Relaxed structures from a DFT study of cyclo[C(CH2CH3)CH2CH2CH2CH] adsorbed on Ir(211)

They can include metastable forms and reference structures, such as a clean host or a free molecule. Learned potentials proposed many of the starting structures, and made any amorphous part.

A slab (C7H12Ir72), relaxed in rev-vdW-DF2 with the first 36 atoms held:
91
Lattice="10.5678 0 0 -2.1136 10.3543 0 0 0 27.5" pbc="T T F"
Ir 9.511 0.863 6
Ir 7.397 2.589 6
Ir 5.284 4.314 6
Ir 3.17 6.04 6
Ir 1.057 7.766 6
Ir -1.057 9.492 6
Ir 3.523 0 6.788
Ir 1.409 1.726 6.788
Ir -0.705 3.451 6.788
Ir 7.75 5.177 6.788
Ir 5.636 6.903 6.788
Ir 3.523 8.629 6.788
Ir 5.988 0.863 7.575
Ir 3.875 2.589 7.575
Ir 1.761 4.314 7.575
Ir -0.352 6.04 7.575
Ir 8.102 7.766 7.575
Ir 5.988 9.492 7.575
Ir 0 0 8.363
Ir 8.454 1.726 8.363
Ir 6.341 3.451 8.363
Ir 4.227 5.177 8.363
Ir 2.114 6.903 8.363
Ir 0 8.629 8.363
Ir 2.466 0.863 9.151
Ir 0.352 2.589 9.151
Ir 8.806 4.314 9.151
Ir 6.693 6.04 9.151
Ir 4.579 7.766 9.151
Ir 2.466 9.492 9.151
Ir 7.045 0 9.938
Ir 4.932 1.726 9.938
Ir 2.818 3.451 9.938
Ir 0.705 5.177 9.938
Ir -1.409 6.903 9.938
Ir 7.045 8.629 9.938
Ir 9.496 0.842 10.719
Ir 7.382 2.57 10.716
Ir 5.267 4.294 10.717
Ir 3.159 6.016 10.72
Ir 1.042 7.749 10.715
Ir -1.076 9.471 10.714
Ir 1.388 1.704 11.456
Ir 9.846 3.425 11.46
Ir 7.731 5.153 11.456
Ir 5.621 6.877 11.454
Ir 3.504 8.601 11.456
Ir 1.391 10.331 11.452
Ir 6 0.869 12.254
Ir 3.87 2.604 12.262
Ir 1.746 4.34 12.291
Ir -0.348 6.043 12.255
Ir 8.133 7.751 12.293
Ir 6.004 9.492 12.261
Ir 8.453 1.724 13.148
Ir 2.114 6.908 13.12
Ir 0.015 8.636 13.125
Ir -2.109 10.349 13.144
Ir 6.342 3.451 13.152
Ir 4.226 5.181 13.151
Ir 2.463 0.842 13.776
Ir 0.347 2.551 13.771
Ir 8.784 4.293 13.766
Ir 6.665 6.019 13.773
Ir 4.568 7.756 13.778
Ir 2.465 9.488 13.776
Ir 4.876 1.658 14.501
Ir 2.776 3.357 14.5
Ir 9.087 6.885 14.546
Ir 6.975 8.552 14.502
Ir 4.879 10.281 14.505
Ir 0.669 5.102 14.582
H -0.026 2.142 16.192
C -0.067 6.313 16.247
H 1.123 8.17 16.166
H 2.79 6.41 16.332
H -1.211 6.536 16.403
H 8.92 4.05 16.478
C 0.291 4.966 16.699
C 0.894 7.332 16.843
C -0.76 3.966 17.135
C -0.305 2.514 17.198
C 2.126 6.486 17.209
H 2.268 4.281 17.392
H 9.455 1.866 17.568
C 1.549 5.101 17.552
H 0.425 7.758 17.75
H 0.574 2.386 17.847
H 2.709 6.922 18.032
H 9.475 4.282 18.146
H 1.241 5.058 18.617

A slab (C7H12Ir72), relaxed in rev-vdW-DF2 with the first 36 atoms held:
91
Lattice="10.5678 0 0 -2.1136 10.3543 0 0 0 27.5" pbc="T T F"
Ir 9.511 0.863 6
Ir 7.397 2.589 6
Ir 5.284 4.314 6
Ir 3.17 6.04 6
Ir 1.057 7.766 6
Ir -1.057 9.492 6
Ir 3.523 0 6.788
Ir 1.409 1.726 6.788
Ir -0.705 3.451 6.788
Ir 7.75 5.177 6.788
Ir 5.636 6.903 6.788
Ir 3.523 8.629 6.788
Ir 5.988 0.863 7.575
Ir 3.875 2.589 7.575
Ir 1.761 4.314 7.575
Ir -0.352 6.04 7.575
Ir 8.102 7.766 7.575
Ir 5.988 9.492 7.575
Ir 0 0 8.363
Ir 8.454 1.726 8.363
Ir 6.341 3.451 8.363
Ir 4.227 5.177 8.363
Ir 2.114 6.903 8.363
Ir 0 8.629 8.363
Ir 2.466 0.863 9.151
Ir 0.352 2.589 9.151
Ir 8.806 4.314 9.151
Ir 6.693 6.04 9.151
Ir 4.579 7.766 9.151
Ir 2.466 9.492 9.151
Ir 7.045 0 9.938
Ir 4.932 1.726 9.938
Ir 2.818 3.451 9.938
Ir 0.705 5.177 9.938
Ir -1.409 6.903 9.938
Ir 7.045 8.629 9.938
Ir 9.495 0.842 10.713
Ir 7.381 2.567 10.721
Ir 5.266 4.296 10.721
Ir 3.153 6.022 10.715
Ir 1.043 7.747 10.718
Ir -1.072 9.474 10.718
Ir 9.844 3.429 11.449
Ir 1.392 1.701 11.458
Ir 7.73 5.155 11.45
Ir 5.614 6.881 11.453
Ir 3.502 8.608 11.457
Ir 1.389 10.331 11.458
Ir 5.973 0.878 12.29
Ir 3.895 2.583 12.281
Ir 1.779 4.312 12.268
Ir -0.347 6.049 12.252
Ir 8.108 7.775 12.252
Ir 5.977 9.509 12.268
Ir 10.56 0 13.143
Ir 8.457 1.734 13.141
Ir 6.345 3.457 13.123
Ir 4.234 5.183 13.147
Ir 2.114 6.901 13.146
Ir 0 8.626 13.15
Ir 2.441 0.842 13.77
Ir 0.323 2.576 13.77
Ir 8.792 4.307 13.772
Ir 6.688 6.025 13.773
Ir 4.569 7.741 13.774
Ir 2.451 9.467 13.78
Ir 2.72 3.407 14.496
Ir 0.632 5.109 14.499
Ir 9.097 6.83 14.503
Ir 6.993 8.544 14.496
Ir 4.912 10.267 14.502
Ir 4.897 1.697 14.59
H 2.03 0.407 16.189
H 7.72 2.446 16.375
C 5.515 2.624 16.43
H 5.278 3.691 16.371
H 7.079 0.073 16.457
H 2.727 2.878 16.554
C 4.513 1.645 16.753
C 6.854 2.215 17.014
C 2.097 0.886 17.186
C 3.114 2.018 17.184
H 2.729 9.852 17.203
C 6.687 0.719 17.314
H 1.092 1.252 17.443
C 5.182 0.499 17.508
H 2.378 0.102 17.906
H 6.991 2.773 17.961
H 7.301 0.361 18.154
H 3.179 2.461 18.199
H 4.928 0.613 18.582

A slab (C7H12Ir72), relaxed in rev-vdW-DF2 with the first 36 atoms held:
91
Lattice="10.5678 0 0 -2.1136 10.3543 0 0 0 27.5" pbc="T T F"
Ir 9.511 0.863 6
Ir 7.397 2.589 6
Ir 5.284 4.314 6
Ir 3.17 6.04 6
Ir 1.057 7.766 6
Ir -1.057 9.492 6
Ir 3.523 0 6.788
Ir 1.409 1.726 6.788
Ir -0.705 3.451 6.788
Ir 7.75 5.177 6.788
Ir 5.636 6.903 6.788
Ir 3.523 8.629 6.788
Ir 5.988 0.863 7.575
Ir 3.875 2.589 7.575
Ir 1.761 4.314 7.575
Ir -0.352 6.04 7.575
Ir 8.102 7.766 7.575
Ir 5.988 9.492 7.575
Ir 0 0 8.363
Ir 8.454 1.726 8.363
Ir 6.341 3.451 8.363
Ir 4.227 5.177 8.363
Ir 2.114 6.903 8.363
Ir 0 8.629 8.363
Ir 2.466 0.863 9.151
Ir 0.352 2.589 9.151
Ir 8.806 4.314 9.151
Ir 6.693 6.04 9.151
Ir 4.579 7.766 9.151
Ir 2.466 9.492 9.151
Ir 7.045 0 9.938
Ir 4.932 1.726 9.938
Ir 2.818 3.451 9.938
Ir 0.705 5.177 9.938
Ir -1.409 6.903 9.938
Ir 7.045 8.629 9.938
Ir 9.495 0.845 10.718
Ir 7.38 2.57 10.719
Ir 5.268 4.291 10.714
Ir 3.158 6.022 10.715
Ir 1.036 7.75 10.719
Ir -1.074 9.471 10.718
Ir 1.388 1.703 11.457
Ir 9.842 3.429 11.459
Ir 7.733 5.154 11.454
Ir 5.618 6.879 11.453
Ir 3.499 8.605 11.457
Ir 1.387 10.335 11.454
Ir 5.986 0.878 12.261
Ir 3.855 2.615 12.293
Ir 1.765 4.319 12.255
Ir -0.324 6.029 12.29
Ir 8.118 7.764 12.263
Ir 5.993 9.504 12.254
Ir 6.337 3.456 13.146
Ir 4.231 5.193 13.124
Ir 2.119 6.905 13.12
Ir -0.001 0.002 13.153
Ir 8.453 1.727 13.15
Ir 0.004 8.627 13.151
Ir 2.451 0.83 13.774
Ir 0.334 2.566 13.767
Ir 8.772 4.303 13.769
Ir 6.675 6.032 13.777
Ir 4.577 7.764 13.775
Ir 2.459 9.478 13.778
Ir 4.87 1.641 14.502
Ir 2.813 3.374 14.546
Ir 9.077 6.838 14.502
Ir 6.99 8.56 14.501
Ir 4.871 10.288 14.504
Ir 0.644 5.136 14.581
H 3.601 6.141 16.157
C 1.982 4.643 16.252
H 1.567 7.468 16.275
H -0.094 2.751 16.363
H 2.404 3.559 16.409
C 0.592 4.763 16.697
C 2.811 5.78 16.833
H 9.257 3.824 17.049
C -0.24 3.563 17.102
C 1.756 6.85 17.169
H -0.443 6.59 17.348
C 0.497 6.041 17.527
H 3.303 5.41 17.753
H 2.08 7.521 17.977
C 0.111 3.027 18.497
H 1.181 2.773 18.566
H 0.512 5.765 18.598
H 10.104 2.113 18.703
H -0.119 3.753 19.289

A slab (C7H12Ir72), relaxed in rev-vdW-DF2 with the first 36 atoms held:
91
Lattice="10.5678 0 0 -2.1136 10.3543 0 0 0 27.5" pbc="T T F"
Ir 9.511 0.863 6
Ir 7.397 2.589 6
Ir 5.284 4.314 6
Ir 3.17 6.04 6
Ir 1.057 7.766 6
Ir -1.057 9.492 6
Ir 3.523 0 6.788
Ir 1.409 1.726 6.788
Ir -0.705 3.451 6.788
Ir 7.75 5.177 6.788
Ir 5.636 6.903 6.788
Ir 3.523 8.629 6.788
Ir 5.988 0.863 7.575
Ir 3.875 2.589 7.575
Ir 1.761 4.314 7.575
Ir -0.352 6.04 7.575
Ir 8.102 7.766 7.575
Ir 5.988 9.492 7.575
Ir 0 0 8.363
Ir 8.454 1.726 8.363
Ir 6.341 3.451 8.363
Ir 4.227 5.177 8.363
Ir 2.114 6.903 8.363
Ir 0 8.629 8.363
Ir 2.466 0.863 9.151
Ir 0.352 2.589 9.151
Ir 8.806 4.314 9.151
Ir 6.693 6.04 9.151
Ir 4.579 7.766 9.151
Ir 2.466 9.492 9.151
Ir 7.045 0 9.938
Ir 4.932 1.726 9.938
Ir 2.818 3.451 9.938
Ir 0.705 5.177 9.938
Ir -1.409 6.903 9.938
Ir 7.045 8.629 9.938
Ir 9.491 0.846 10.719
Ir 7.384 2.568 10.719
Ir 5.268 4.296 10.723
Ir 3.154 6.02 10.719
Ir 1.046 7.743 10.717
Ir -1.071 9.473 10.714
Ir 1.385 1.697 11.457
Ir 9.844 3.429 11.454
Ir 7.733 5.151 11.453
Ir 5.614 6.879 11.455
Ir 3.509 8.602 11.457
Ir 1.388 10.325 11.455
Ir 5.996 0.866 12.255
Ir 3.879 2.594 12.255
Ir 1.76 4.323 12.269
Ir -0.349 6.055 12.274
Ir 8.109 7.781 12.253
Ir 6.007 9.495 12.266
Ir 6.343 3.452 13.149
Ir 4.227 5.18 13.15
Ir 2.119 6.908 13.147
Ir -0.001 8.624 13.124
Ir 8.448 10.348 13.132
Ir 8.455 1.724 13.155
Ir 2.462 0.849 13.778
Ir 0.342 2.565 13.775
Ir 8.796 4.297 13.774
Ir 6.677 6.016 13.769
Ir 4.575 7.757 13.784
Ir 2.454 9.476 13.775
Ir 4.878 1.649 14.501
Ir 2.766 3.37 14.503
Ir 0.663 5.089 14.509
Ir 9.084 6.832 14.54
Ir 4.862 10.292 14.501
Ir 7.002 8.524 14.57
H -0.533 10.194 15.768
H 0.683 8.191 16.412
C 7.917 8.402 16.503
H 9.894 0.268 16.595
H 0.008 4.988 16.575
C -1.431 7.506 16.557
C -0.727 9.846 16.805
H 7.037 7.95 17.001
C -0.245 8.403 16.966
C 8.331 9.778 17.039
H 8.152 5.625 17.056
C 8.989 6.244 17.42
H 1.901 0.197 17.474
C -0.322 5.397 17.57
H 0.525 5.964 17.979
H -0.031 8.205 18.035
H 8.116 9.79 18.126
H -0.499 4.515 18.201
H 8.692 6.594 18.432

A slab (C7H12Ir72), relaxed in rev-vdW-DF2 with the first 36 atoms held:
91
Lattice="10.5678 0 0 -2.1136 10.3543 0 0 0 27.5" pbc="T T F"
Ir 9.511 0.863 6
Ir 7.397 2.589 6
Ir 5.284 4.314 6
Ir 3.17 6.04 6
Ir 1.057 7.766 6
Ir -1.057 9.492 6
Ir 3.523 0 6.788
Ir 1.409 1.726 6.788
Ir -0.705 3.451 6.788
Ir 7.75 5.177 6.788
Ir 5.636 6.903 6.788
Ir 3.523 8.629 6.788
Ir 5.988 0.863 7.575
Ir 3.875 2.589 7.575
Ir 1.761 4.314 7.575
Ir -0.352 6.04 7.575
Ir 8.102 7.766 7.575
Ir 5.988 9.492 7.575
Ir 0 0 8.363
Ir 8.454 1.726 8.363
Ir 6.341 3.451 8.363
Ir 4.227 5.177 8.363
Ir 2.114 6.903 8.363
Ir 0 8.629 8.363
Ir 2.466 0.863 9.151
Ir 0.352 2.589 9.151
Ir 8.806 4.314 9.151
Ir 6.693 6.04 9.151
Ir 4.579 7.766 9.151
Ir 2.466 9.492 9.151
Ir 7.045 0 9.938
Ir 4.932 1.726 9.938
Ir 2.818 3.451 9.938
Ir 0.705 5.177 9.938
Ir -1.409 6.903 9.938
Ir 7.045 8.629 9.938
Ir 9.496 0.842 10.719
Ir 7.382 2.57 10.719
Ir 5.267 4.294 10.714
Ir 3.156 6.018 10.717
Ir 1.04 7.752 10.718
Ir -1.076 9.472 10.718
Ir 1.389 1.704 11.454
Ir 9.843 3.428 11.456
Ir 7.731 5.153 11.453
Ir 5.619 6.879 11.45
Ir 3.501 8.601 11.457
Ir 1.388 10.333 11.456
Ir 5.998 0.868 12.254
Ir 3.869 2.603 12.26
Ir 1.745 4.339 12.288
Ir -0.341 6.049 12.262
Ir 8.133 7.75 12.291
Ir 6.004 9.494 12.26
Ir 0.005 0.007 13.15
Ir 4.23 5.183 13.141
Ir 2.113 6.902 13.124
Ir 0.012 8.638 13.138
Ir 8.455 1.722 13.153
Ir 6.334 3.449 13.151
Ir 2.46 0.848 13.779
Ir 0.343 2.568 13.775
Ir 8.773 4.281 13.755
Ir 6.662 6.019 13.768
Ir 4.572 7.759 13.774
Ir 2.464 9.488 13.778
Ir 4.874 1.658 14.5
Ir 2.775 3.37 14.502
Ir 9.077 6.87 14.544
Ir 6.98 8.552 14.501
Ir 4.878 10.281 14.503
Ir 0.669 5.093 14.595
H 3.666 6.074 16.109
H 1.632 7.634 16.127
C -0.487 5.779 16.321
H -0.883 6.878 16.375
H 8.427 4.321 16.537
H -0.145 2.944 16.677
C 0.931 5.665 16.66
C 1.806 6.875 16.909
C 3.295 6.563 17.025
C 9.278 4.739 17.097
H 3.874 7.487 17.17
H 1.968 3.877 17.428
C -0.239 3.687 17.487
C 1.068 4.484 17.619
H 3.508 5.893 17.872
H 1.454 7.325 17.861
H 8.863 5.233 17.996
H -0.504 3.145 18.405
H 1.17 4.899 18.642
